Relaxed surfaces of Ta2O5 (C2)

Miller indices refer to the conventional cell with roughly a = 6.1 Å, b = 5.2 Å, c = 5.8 Å, beta = 118.8°. A slab's termination, or an adsorbate's site, needn't be the most stable one. Unless it was free, the lattice is the bulk crystal's, which may come from another functional.

A (100) slab (15 O and 6 Ta atoms), relaxed in r2SCAN with the first 7 atoms held:
21
Lattice="5.1293 0 0 0 5.7676 0 0 0 22.2373" pbc="T T F"
Ta 0.01 1.117 8.827
O 0.131 5.002 8.909
O 3.449 1.783 9.441
O 1.237 2.85 9.84
O 3.449 3.916 10.238
O 0.131 0.698 10.77
Ta 0.01 4.583 10.852
O 2.012 5.585 5.151
Ta 3.179 5.307 6.399
O 3.714 3.47 6.587
O 4.019 1.066 7.21
O 1.307 1.858 7.5
O 2.193 4.83 7.927
Ta 2.638 2.967 8.123
Ta 2.596 2.677 11.484
O 2.191 0.818 11.783
O 1.327 3.823 12.155
O 4.136 4.735 12.507
O 3.735 2.295 12.993
Ta 3.254 0.45 13.298
O 2.153 0.159 14.602

A (100) slab (20 O and 8 Ta atoms), relaxed in r2SCAN+rVV10 with the first 10 atoms held:
28
Lattice="5.0508 0 0 0 5.7347 0 0 0 24.8214" pbc="T T F"
O 3.372 1.624 10.715
O 1.189 2.691 11.093
O 3.372 3.757 11.472
O 0.155 0.553 12.02
Ta 0.022 4.4 12.102
Ta 2.547 2.326 12.72
O 2.68 0.439 12.801
O 0.847 2.969 13.35
O 3.714 4.036 13.728
O 0.847 5.103 14.107
O 1.777 0.129 6.568
O 3.412 3.875 7.923
Ta 2.744 5.721 7.979
O 4.129 1.301 8.434
O 1.566 1.695 8.861
Ta 2.717 3.117 9.511
O 1.932 4.896 9.579
Ta 0.089 0.967 10.088
O 4.731 4.882 10.087
Ta 2.615 0.025 14.734
O 2.206 1.845 14.735
O 4.457 1.831 15.243
Ta 0.191 3.609 15.311
O 4.092 5.032 15.96
O 1.604 5.425 16.387
Ta 0.219 1.005 16.843
O 0.887 2.852 16.898
O 4.302 0.863 18.253

A (001) slab (15 O and 6 Ta atoms), relaxed in r2SCAN+rVV10:
21
Lattice="3.8897 0 0 -0.6105 3.8415 0 0 0 29.7658" pbc="T T F"
O 1.918 0.284 7.265
Ta 0.662 3.772 8.81
O 0.244 1.842 8.913
O 2.594 3.478 9.722
O 1.428 0.912 10.645
Ta 3.177 1.621 10.838
O 2.184 2.814 12.087
O 0.001 1.301 12.571
Ta 2.648 2.2 13.821
O 2.185 0.349 14.1
O 0.783 1.998 14.883
O 2.824 3.124 15.666
Ta 1.3 0.03 15.944
O 0.217 1.116 17.194
O 1.369 3.509 17.679
Ta 0.645 0.462 18.928
O -0.391 2.464 19.121
O 2.572 0.177 20.043
O 0.714 1.441 20.853
Ta 2.554 2.157 20.956
O 2.802 2.85 22.501

A (100) slab (30 O and 12 Ta atoms), relaxed in r2SCAN+rVV10 with the first 18 atoms held:
42
Lattice="5.0508 0 0 0 5.7347 0 0 0 30.0912" pbc="T T F"
O 0.155 0.553 12.02
Ta 0.022 4.4 12.102
Ta 2.547 2.326 12.72
O 2.68 0.439 12.801
O 0.847 2.969 13.35
O 3.714 4.036 13.728
O 0.847 5.103 14.107
Ta 2.547 0.01 14.736
O 2.68 1.898 14.655
O 0.155 1.784 15.436
Ta 0.022 3.672 15.355
O 3.372 4.314 15.985
O 1.189 5.381 16.363
O 3.372 0.713 16.741
O 0.155 3.244 17.29
Ta 0.022 1.356 17.371
Ta 2.547 5.017 17.99
O 2.68 3.129 18.071
O 2.163 0.535 6.373
Ta 2.776 0.299 7.949
O 3.205 4.108 7.992
O 4.521 1.016 8.293
O 1.797 1.912 8.908
Ta 2.758 3.495 9.701
O 1.852 5.301 9.713
Ta 0.29 0.961 10.015
O 4.599 4.793 10.139
O 3.731 1.942 10.597
O 1.178 2.88 11.046
O 3.189 3.93 11.66
O 0.663 5.486 18.431
O 3.703 0.802 19.046
O 1.206 1.74 19.494
O 2.074 4.624 19.953
Ta 2.816 2.722 20.076
Ta 0.233 0.187 20.391
O 4.377 4.115 20.378
O 4.322 1.77 21.183
O 1.996 2.666 21.798
Ta 0.251 3.383 22.142
O 0.68 5.309 22.099
O 4.688 3.147 23.719
